Relaxed structures: C2/c V2Se9(110) on F-43m AlAs(110)

2 cells of V2Se9(110) on 6 of AlAs(110), with [1-12] along [001]; the film is strained by +1.6% and +0.6% in the plane and −0.6% along its normal. The learned potential PET-MAD placed the film on the substrate, for up to three pairs of terminations. DFT then relaxed up to 6 Å on each side of the interface, with the rest of the substrate held and the rest of the film rigid, and the same atoms of each slab alone.

The interface (54 Al, 54 As, 108 Se and 24 V atoms), relaxed in r2SCAN+rVV10:
240
Lattice="0 11.3344 0 -12.0219 0 0 0 0 56" pbc="T T F"
As -10.022 4.08 7.321
As -6.015 4.08 7.321
As -2.008 4.08 7.321
As -10.022 9.747 7.321
As -6.015 9.747 7.321
As -2.008 9.747 7.321
Al -8.018 5.238 8
Al -4.011 5.238 8
Al -0.003 5.238 8
Al -8.018 10.906 8
Al -4.011 10.906 8
Al -0.003 10.906 8
Al -10.018 2.849 9.442
Al -6.01 2.849 9.442
Al -2.003 2.849 9.442
Al -10.018 8.516 9.442
Al -6.01 8.516 9.442
Al -2.003 8.516 9.442
As -8.015 1.425 9.556
As -4.008 1.425 9.556
As -0.001 1.425 9.556
As -8.015 7.093 9.556
As -4.008 7.093 9.556
As -0.001 7.093 9.556
As -10.017 4.222 11.519
As -6.01 4.222 11.519
As -2.003 4.222 11.519
As -10.017 9.889 11.519
As -6.01 9.889 11.519
As -2.003 9.889 11.519
Al -12.02 5.653 11.559
Al -8.013 5.653 11.559
Al -4.006 5.653 11.559
Al -12.02 11.32 11.559
Al -8.013 11.32 11.559
Al -4.006 11.32 11.559
As -8.015 1.417 13.541
As -4.007 1.417 13.541
As 0 1.417 13.541
Al -10.018 2.834 13.541
Al -6.011 2.834 13.541
Al -2.004 2.834 13.541
As -8.015 7.084 13.541
As -4.007 7.084 13.541
As 0 7.084 13.541
Al -10.018 8.501 13.541
Al -6.011 8.501 13.541
Al -2.004 8.501 13.541
Al -8.015 0 15.545
Al -4.007 0 15.545
Al 0 0 15.545
As -10.018 4.25 15.545
As -6.011 4.25 15.545
As -2.004 4.25 15.545
Al -8.015 5.667 15.545
Al -4.007 5.667 15.545
Al 0 5.667 15.545
As -10.018 9.918 15.545
As -6.011 9.918 15.545
As -2.004 9.918 15.545
As -8.015 1.417 17.549
As -4.007 1.417 17.549
As 0 1.417 17.549
Al -10.018 2.834 17.549
Al -6.011 2.834 17.549
Al -2.004 2.834 17.549
As -8.015 7.084 17.549
As -4.007 7.084 17.549
As 0 7.084 17.549
Al -10.018 8.501 17.549
Al -6.011 8.501 17.549
Al -2.004 8.501 17.549
As -6.027 4.255 19.545
Al -0.015 5.66 19.535
As -10.003 9.918 19.52
Al -12.018 11.311 19.546
Al -8 11.325 19.515
Al -4.005 11.294 19.523
As -10.037 4.251 19.572
As -2.031 4.253 19.551
Al -8.025 5.685 19.578
Al -4.045 5.68 19.554
As -6.013 9.883 19.597
As -1.998 9.883 19.571
As -8.017 1.544 21.408
Al -1.991 2.694 21.448
As -4.036 1.354 21.512
As -0.03 7.12 21.531
Al -10.037 8.474 21.492
As -11.972 1.375 21.569
Al -5.959 2.884 21.587
As -8.03 7.064 21.632
As -4.05 7.062 21.599
Al -2.076 8.529 21.64
Al -10.015 2.937 21.673
Al -6.06 8.494 21.656
Al -11.726 5.344 23.121
Al -8.129 11.253 23.127
Al -3.999 5.285 23.282
As -1.766 4.112 23.433
As -10.266 10.084 23.358
Al -3.968 11.286 23.527
Al -0.473 11.298 23.522
Al -7.824 5.536 23.591
As -6.131 9.96 23.717
As -5.927 3.937 23.751
As -9.844 4.101 23.837
As -2.191 9.647 23.775
Se -9.509 8.397 24.872
Se -3.537 1.603 25.372
Se -2.88 5.813 25.456
Se -8.231 0.303 25.566
Se -6.992 6.752 25.568
Se -1.219 1.179 25.684
V -7.355 9.116 25.89
V -1.535 3.694 25.965
Se -11.906 5.488 26.817
Se -10.124 0.21 27.041
Se -5.702 10.719 27.211
Se -8.411 3.211 27.328
Se -0.441 8.461 27.284
Se -6.177 2.677 27.436
Se -4.29 5.804 27.437
Se -2.696 8.846 27.432
Se -11.723 3.237 27.463
V -7.822 0.867 28.021
V -1.95 6.541 28.02
Se -6.179 8.592 28.032
Se -8.679 9.727 28.027
Se -2.763 4.013 28.108
Se -9.108 6.462 29.436
Se -0.693 11.19 29.446
Se -3.143 0.789 29.456
Se -6.704 5.519 29.49
V -7.367 3.019 29.613
V -1.413 8.698 29.599
Se -9.007 1.185 30.217
Se -0.68 6.335 30.152
Se -6.772 0.652 30.281
Se -2.922 6.816 30.331
Se -9.549 4.346 30.363
Se -3.552 10.03 30.437
Se -5.098 3.69 30.515
Se -11.146 9.384 30.451
Se -1.075 2.726 31.551
Se -7.087 8.394 31.551
V -1.948 0.349 31.666
V -7.959 6.016 31.666
Se -6.847 3.645 32.074
Se -0.836 9.313 32.074
Se -11.884 1.204 32.76
Se -4.023 1.202 32.752
Se -10.034 6.87 32.752
Se -5.873 6.872 32.76
Se -3.05 4.423 33.452
Se -9.061 10.09 33.452
V -1.938 2.056 33.848
V -7.949 7.723 33.848
Se -8.829 5.343 33.963
Se -2.818 11.01 33.963
Se -0.345 3.72 35.136
Se -4.728 4.369 35.083
Se -6.356 9.388 35.136
Se -10.739 10.036 35.083
Se -6.846 1.222 35.343
Se -9.076 1.718 35.297
Se -0.835 6.889 35.343
Se -3.065 7.385 35.297
Se -0.786 1.593 36.047
V -2.465 5.037 35.956
Se -6.797 7.26 36.047
V -8.476 10.704 35.956
Se -3.166 2.526 36.078
Se -9.177 8.193 36.078
Se -7.309 4.079 37.435
Se -1.298 9.746 37.435
Se -9.697 5.007 37.466
Se -3.686 10.674 37.466
V -7.999 1.57 37.566
V -1.988 7.237 37.566
Se -1.386 4.888 38.228
Se -3.616 5.379 38.176
Se -7.397 10.555 38.228
Se -9.627 11.047 38.176
Se -10.127 2.88 38.38
Se -4.117 8.547 38.38
Se -5.743 2.252 38.453
Se -11.754 7.92 38.453
Se -1.665 1.261 39.55
Se -7.676 6.928 39.55
V -8.548 4.551 39.666
V -2.537 10.219 39.666
Se -7.436 2.18 40.073
Se -1.425 7.847 40.073
Se -10.623 5.404 40.751
Se -6.463 5.407 40.76
Se -4.613 11.071 40.751
Se -0.452 11.074 40.76
Se -3.639 2.958 41.451
Se -9.65 8.625 41.451
V -2.528 0.591 41.847
V -8.539 6.258 41.847
Se -9.419 3.878 41.962
Se -3.408 9.545 41.962
Se -0.935 2.255 43.135
Se -5.318 2.904 43.082
Se -6.946 7.923 43.135
Se -11.329 8.571 43.082
Se -1.459 5.407 43.241
Se -7.47 11.074 43.241
Se -9.693 0.309 43.358
Se -3.682 5.976 43.358
V -3.058 3.579 43.941
V -9.069 9.246 43.941
Se -1.358 0.154 44.087
Se -3.744 1.072 44.067
Se -7.369 5.822 44.087
Se -9.755 6.739 44.067
Se -7.725 2.713 45.078
Se -1.714 8.38 45.078
V -8.478 0.08 45.526
V -2.467 5.747 45.526
Se -11.005 3.579 45.873
Se -4.995 9.246 45.873
Se -4.196 3.953 46.144
Se -10.207 9.62 46.144
Se -1.963 3.389 46.197
Se -7.974 9.057 46.197
Se -6.057 0.562 46.334
Se -0.046 6.23 46.334
Se -10.606 1.358 46.648
Se -4.595 7.025 46.648
V -8.86 3.039 47.009
V -2.849 8.706 47.009
Se -8.821 5.394 47.552
Se -2.81 11.062 47.552
Se -7.818 0.779 47.872
Se -1.807 6.446 47.872
Se -7.42 3.981 48.703
Se -1.409 9.648 48.703

The strained slab of C2/c V2Se9(110) alone (108 Se and 24 V atoms), relaxed in r2SCAN+rVV10:
132
Lattice="0 11.3344 0 -12.0219 0 0 0 0 38.4" pbc="T T F"
Se -2.894 2.795 7.107
Se -8.913 8.459 7.114
Se -8.586 0.22 8.008
Se -2.571 5.892 8.005
Se -1.724 1.28 8.399
Se -7.739 6.943 8.402
V -1.583 3.643 8.892
V -7.598 9.305 8.896
Se -11.808 5.232 9.392
Se -5.799 10.894 9.39
Se -10.338 0.337 9.563
Se -4.321 6.002 9.564
Se -6.278 2.627 9.82
Se -8.515 3.172 9.778
Se -0.265 8.299 9.82
Se -2.503 8.841 9.777
Se -11.645 3.034 10.258
Se -5.631 8.696 10.257
V -7.979 0.805 10.409
V -1.964 6.476 10.408
Se -2.831 3.963 10.783
Se -8.837 9.624 10.792
Se -3.079 0.778 11.864
Se -6.683 5.5 11.89
Se -9.09 6.444 11.864
Se -0.672 11.168 11.891
V -7.386 2.997 12.029
V -1.373 8.665 12.029
Se -6.783 0.607 12.636
Se -0.771 6.274 12.635
Se -9.008 1.189 12.675
Se -2.995 6.856 12.674
Se -9.537 4.346 12.827
Se -3.525 10.014 12.825
Se -5.11 3.655 12.939
Se -11.121 9.323 12.94
Se -1.081 2.704 13.976
Se -7.092 8.371 13.976
V -1.953 0.327 14.091
V -7.964 5.994 14.091
Se -6.852 3.623 14.498
Se -0.841 9.29 14.498
Se -11.889 1.182 15.185
Se -4.028 1.18 15.177
Se -10.039 6.847 15.177
Se -5.878 6.849 15.185
Se -3.055 4.4 15.877
Se -9.066 10.067 15.877
V -1.943 2.033 16.273
V -7.954 7.7 16.273
Se -8.834 5.32 16.388
Se -2.823 10.987 16.388
Se -4.734 4.346 17.508
Se -10.744 10.013 17.508
Se -0.35 3.698 17.561
Se -6.362 9.365 17.561
Se -9.081 1.695 17.721
Se -3.07 7.362 17.721
Se -6.852 1.199 17.768
Se -0.841 6.867 17.768
V -2.47 5.014 18.381
V -8.481 10.681 18.381
Se -0.791 1.571 18.472
Se -3.172 2.503 18.503
Se -6.802 7.238 18.472
Se -9.183 8.17 18.503
Se -7.315 4.056 19.86
Se -9.703 4.985 19.891
Se -1.304 9.723 19.86
Se -3.692 10.652 19.891
V -8.005 1.547 19.991
V -1.994 7.214 19.991
Se -3.621 5.357 20.601
Se -9.632 11.024 20.601
Se -1.392 4.865 20.653
Se -7.403 10.532 20.653
Se -10.133 2.857 20.805
Se -4.122 8.524 20.805
Se -5.749 2.23 20.878
Se -11.759 7.897 20.878
Se -1.671 1.238 21.975
Se -7.681 6.906 21.975
V -8.554 4.529 22.09
V -2.543 10.196 22.09
Se -7.442 2.158 22.498
Se -1.431 7.825 22.498
Se -10.629 5.382 23.176
Se -6.468 5.384 23.184
Se -4.618 11.049 23.176
Se -0.457 11.051 23.184
Se -3.645 2.935 23.876
Se -9.656 8.602 23.876
V -2.533 0.568 24.272
V -8.544 6.235 24.272
Se -9.424 3.855 24.387
Se -3.413 9.522 24.387
Se -5.323 2.881 25.507
Se -11.334 8.548 25.507
Se -0.94 2.233 25.56
Se -6.951 7.9 25.56
Se -1.465 5.385 25.665
Se -7.476 11.052 25.665
Se -9.698 0.286 25.782
Se -3.687 5.954 25.782
V -3.063 3.556 26.366
V -9.074 9.223 26.366
Se -1.363 0.132 26.512
Se -3.75 1.049 26.492
Se -7.374 5.799 26.512
Se -9.761 6.716 26.492
Se -7.73 2.69 27.503
Se -1.719 8.357 27.503
V -8.483 0.058 27.95
V -2.472 5.725 27.95
Se -11.011 3.556 28.297
Se -5 9.224 28.297
Se -1.969 3.367 28.622
Se -4.201 3.93 28.569
Se -7.98 9.034 28.622
Se -10.212 9.598 28.569
Se -6.062 0.54 28.759
Se -0.051 6.207 28.759
Se -10.611 1.335 29.073
Se -4.601 7.002 29.073
V -8.865 3.016 29.434
V -2.854 8.683 29.434
Se -8.826 5.372 29.977
Se -2.815 11.039 29.977
Se -7.824 0.756 30.297
Se -1.813 6.423 30.297
Se -7.425 3.958 31.128
Se -1.414 9.625 31.128
